Relaxed structures from a DFT study of cyclo[CH2CH2CHCHCH] adsorbed on Ni(111)

They can include metastable forms and reference structures, such as a clean host or a free molecule. Learned potentials proposed many of the starting structures, and made any amorphous part.

A slab (C5H7Ni64, net moment 38.5 μB), relaxed in rev-vdW-DF2 with the first 32 atoms held:
76
Lattice="9.8909 0 0 -4.9455 8.5658 0 0 0 22.5" pbc="T T F"
Ni 0 0 6
Ni 2.473 0 6
Ni 4.946 0 6
Ni 7.418 0 6
Ni -1.236 2.141 6
Ni 1.236 2.141 6
Ni 3.709 2.141 6
Ni 6.182 2.141 6
Ni -2.473 4.283 6
Ni 0 4.283 6
Ni 2.473 4.283 6
Ni 4.946 4.283 6
Ni -3.709 6.424 6
Ni -1.236 6.424 6
Ni 1.236 6.424 6
Ni 3.709 6.424 6
Ni 0 1.428 8.019
Ni 2.473 1.428 8.019
Ni 4.946 1.428 8.019
Ni 7.418 1.428 8.019
Ni -1.236 3.569 8.019
Ni 1.236 3.569 8.019
Ni 3.709 3.569 8.019
Ni 6.182 3.569 8.019
Ni -2.473 5.71 8.019
Ni 0 5.71 8.019
Ni 2.473 5.71 8.019
Ni 4.946 5.71 8.019
Ni -3.709 7.852 8.019
Ni -1.236 7.852 8.019
Ni 1.236 7.852 8.019
Ni 3.709 7.852 8.019
Ni 1.246 0.707 10.02
Ni 6.184 0.713 10.023
Ni 8.66 0.709 10.027
Ni 0.007 2.855 10.019
Ni 2.487 2.853 10.04
Ni 7.421 2.855 10.017
Ni -1.23 4.995 10.024
Ni 1.259 4.984 10.045
Ni 3.72 4.984 10.042
Ni -2.466 7.134 10.03
Ni 0.005 7.134 10.027
Ni 2.477 7.13 10.023
Ni 4.954 7.13 10.022
Ni 3.716 0.731 10.056
Ni 4.936 2.857 10.064
Ni 6.17 4.981 10.051
Ni -1.224 2.132 12.018
Ni 1.207 2.12 11.99
Ni 6.225 2.119 11.999
Ni -2.452 4.284 12.011
Ni -0.002 4.278 12.022
Ni -3.699 6.423 12.023
Ni -1.228 6.418 12.03
Ni 1.239 6.426 12.025
Ni 3.718 6.445 12.001
Ni -2.472 8.544 12.024
Ni -4.94 8.556 12.023
Ni 0.012 8.55 12.019
Ni 2.484 8.555 12.024
Ni 2.47 4.286 12.071
Ni 3.696 2.099 12.181
Ni 4.982 4.276 12.171
C 3.529 3.564 13.866
H 2.62 4.212 13.981
H 6.54 2.646 14.134
C 4.86 4.085 14.14
C 3.473 2.143 14.154
H 2.514 1.694 14.429
H 4.959 5.099 14.54
H 5.133 0.807 14.748
C 5.685 2.961 14.775
C 4.697 1.788 14.987
H 6.146 3.299 15.717
H 4.379 1.75 16.047

A slab (C5H7Ni64, net moment 38.5 μB), relaxed in rev-vdW-DF2 with the first 32 atoms held:
76
Lattice="9.8909 0 0 -4.9455 8.5658 0 0 0 22.5" pbc="T T F"
Ni 0 0 6
Ni 2.473 0 6
Ni 4.946 0 6
Ni 7.418 0 6
Ni -1.236 2.141 6
Ni 1.236 2.141 6
Ni 3.709 2.141 6
Ni 6.182 2.141 6
Ni -2.473 4.283 6
Ni 0 4.283 6
Ni 2.473 4.283 6
Ni 4.946 4.283 6
Ni -3.709 6.424 6
Ni -1.236 6.424 6
Ni 1.236 6.424 6
Ni 3.709 6.424 6
Ni 0 1.428 8.019
Ni 2.473 1.428 8.019
Ni 4.946 1.428 8.019
Ni 7.418 1.428 8.019
Ni -1.236 3.569 8.019
Ni 1.236 3.569 8.019
Ni 3.709 3.569 8.019
Ni 6.182 3.569 8.019
Ni -2.473 5.71 8.019
Ni 0 5.71 8.019
Ni 2.473 5.71 8.019
Ni 4.946 5.71 8.019
Ni -3.709 7.852 8.019
Ni -1.236 7.852 8.019
Ni 1.236 7.852 8.019
Ni 3.709 7.852 8.019
Ni 1.243 0.709 10.027
Ni 3.718 0.713 10.024
Ni 8.657 0.706 10.019
Ni 0.004 2.855 10.019
Ni 2.481 2.856 10.018
Ni 7.415 2.851 10.04
Ni -1.248 4.983 10.046
Ni 1.24 4.996 10.024
Ni 6.182 4.984 10.043
Ni -2.466 7.13 10.023
Ni 0.005 7.135 10.028
Ni 2.476 7.134 10.029
Ni 4.948 7.13 10.022
Ni 6.187 0.732 10.056
Ni 4.965 2.857 10.064
Ni 3.731 4.982 10.051
Ni -1.192 2.119 11.99
Ni 1.237 2.133 12.018
Ni 3.679 2.122 11.998
Ni 0.015 4.278 12.024
Ni 2.463 4.286 12.011
Ni -3.705 6.445 12.002
Ni -1.228 6.427 12.026
Ni 1.238 6.419 12.03
Ni 3.711 6.424 12.023
Ni 2.487 8.544 12.024
Ni -4.936 8.556 12.024
Ni -2.47 8.555 12.025
Ni 0.002 8.552 12.02
Ni -2.457 4.285 12.072
Ni 6.211 2.099 12.184
Ni 4.921 4.277 12.171
C 6.389 3.548 13.873
H 7.298 4.192 13.988
H 3.371 2.64 14.13
C 5.057 4.073 14.138
C 6.436 2.127 14.158
H 7.392 1.669 14.43
H 4.962 5.088 14.537
H 4.77 0.797 14.748
C 4.226 2.953 14.772
C 5.209 1.777 14.988
H 3.763 3.294 15.712
H 5.524 1.738 16.049

A slab (C5H7Ni64, net moment 38.4 μB), relaxed in rev-vdW-DF2 with the first 32 atoms held:
76
Lattice="9.8909 0 0 -4.9455 8.5658 0 0 0 22.5" pbc="T T F"
Ni 0 0 6
Ni 2.473 0 6
Ni 4.946 0 6
Ni 7.418 0 6
Ni -1.236 2.141 6
Ni 1.236 2.141 6
Ni 3.709 2.141 6
Ni 6.182 2.141 6
Ni -2.473 4.283 6
Ni 0 4.283 6
Ni 2.473 4.283 6
Ni 4.946 4.283 6
Ni -3.709 6.424 6
Ni -1.236 6.424 6
Ni 1.236 6.424 6
Ni 3.709 6.424 6
Ni 0 1.428 8.019
Ni 2.473 1.428 8.019
Ni 4.946 1.428 8.019
Ni 7.418 1.428 8.019
Ni -1.236 3.569 8.019
Ni 1.236 3.569 8.019
Ni 3.709 3.569 8.019
Ni 6.182 3.569 8.019
Ni -2.473 5.71 8.019
Ni 0 5.71 8.019
Ni 2.473 5.71 8.019
Ni 4.946 5.71 8.019
Ni -3.709 7.852 8.019
Ni -1.236 7.852 8.019
Ni 1.236 7.852 8.019
Ni 3.709 7.852 8.019
Ni 1.228 0.704 10.041
Ni 3.713 0.714 10.026
Ni 6.198 0.707 10.034
Ni 7.435 2.846 10.04
Ni 2.472 2.852 10.022
Ni 4.952 2.856 10.016
Ni -1.232 4.992 10.026
Ni 1.24 4.992 10.028
Ni 3.714 5 10.021
Ni 6.186 4.994 10.028
Ni -2.469 7.135 10.024
Ni 0.007 7.136 10.029
Ni 2.481 7.151 10.039
Ni 4.95 7.152 10.044
Ni 8.668 0.719 10.059
Ni -0.012 2.841 10.054
Ni 1.279 2.149 12.003
Ni 3.718 2.143 12.019
Ni 6.146 2.159 11.992
Ni -2.472 4.294 12.021
Ni 0.008 4.289 12.019
Ni 2.48 4.285 12.024
Ni 4.945 4.285 12.024
Ni -3.698 6.42 12.021
Ni -1.228 6.42 12.029
Ni 1.237 6.416 12.025
Ni 3.717 6.398 12.007
Ni -2.45 8.552 12.012
Ni -0.002 8.56 12.023
Ni 2.469 8.556 12.074
Ni 8.634 2.164 12.185
Ni -4.911 8.563 12.172
C 8.443 0.747 13.882
H 7.531 0.106 13.998
C -0.116 0.217 14.138
H 1.584 1.636 14.149
C 8.405 2.167 14.163
H 7.452 2.637 14.428
H 4.921 7.767 14.537
H 0.189 3.491 14.738
C 0.719 1.331 14.779
C -0.256 2.516 14.988
H 1.166 0.986 15.726
H -0.568 2.567 16.049

A slab (C5H7Ni64, net moment 38.4 μB), relaxed in rev-vdW-DF2 with the first 32 atoms held:
76
Lattice="9.8909 0 0 -4.9455 8.5658 0 0 0 22.5" pbc="T T F"
Ni 0 0 6
Ni 2.473 0 6
Ni 4.946 0 6
Ni 7.418 0 6
Ni -1.236 2.141 6
Ni 1.236 2.141 6
Ni 3.709 2.141 6
Ni 6.182 2.141 6
Ni -2.473 4.283 6
Ni 0 4.283 6
Ni 2.473 4.283 6
Ni 4.946 4.283 6
Ni -3.709 6.424 6
Ni -1.236 6.424 6
Ni 1.236 6.424 6
Ni 3.709 6.424 6
Ni 0 1.428 8.019
Ni 2.473 1.428 8.019
Ni 4.946 1.428 8.019
Ni 7.418 1.428 8.019
Ni -1.236 3.569 8.019
Ni 1.236 3.569 8.019
Ni 3.709 3.569 8.019
Ni 6.182 3.569 8.019
Ni -2.473 5.71 8.019
Ni 0 5.71 8.019
Ni 2.473 5.71 8.019
Ni 4.946 5.71 8.019
Ni -3.709 7.852 8.019
Ni -1.236 7.852 8.019
Ni 1.236 7.852 8.019
Ni 3.709 7.852 8.019
Ni 1.24 0.709 10.029
Ni 3.714 0.717 10.021
Ni 6.187 0.711 10.028
Ni 8.659 0.709 10.026
Ni 0.007 2.853 10.029
Ni 2.481 2.868 10.039
Ni 4.95 2.868 10.043
Ni 7.422 2.852 10.024
Ni -1.232 4.996 10.026
Ni 1.252 4.99 10.034
Ni 6.174 4.987 10.04
Ni -2.473 7.135 10.022
Ni 0.007 7.138 10.016
Ni 2.49 7.128 10.041
Ni 3.723 5.002 10.06
Ni 4.935 7.124 10.055
Ni 0.009 0.005 12.019
Ni 2.481 0.001 12.024
Ni 4.946 0.001 12.024
Ni 7.419 0.01 12.021
Ni -1.227 2.136 12.029
Ni 1.237 2.133 12.026
Ni 3.717 2.114 12.007
Ni 6.194 2.136 12.02
Ni -2.449 4.268 12.012
Ni -0.001 4.276 12.023
Ni -3.665 6.43 12.004
Ni -1.226 6.425 12.019
Ni 1.202 6.441 11.992
Ni 2.469 4.274 12.072
Ni 4.98 4.278 12.169
Ni 3.691 6.446 12.186
C 3.501 5.036 13.884
H 2.586 4.4 13.998
C 4.831 4.497 14.134
H -3.358 5.913 14.123
C 3.472 6.456 14.165
H 2.524 6.933 14.432
H 4.915 3.481 14.537
H 5.155 7.769 14.742
C 5.676 5.608 14.767
C 4.706 6.795 14.988
H 6.139 5.262 15.705
H 4.398 6.84 16.05
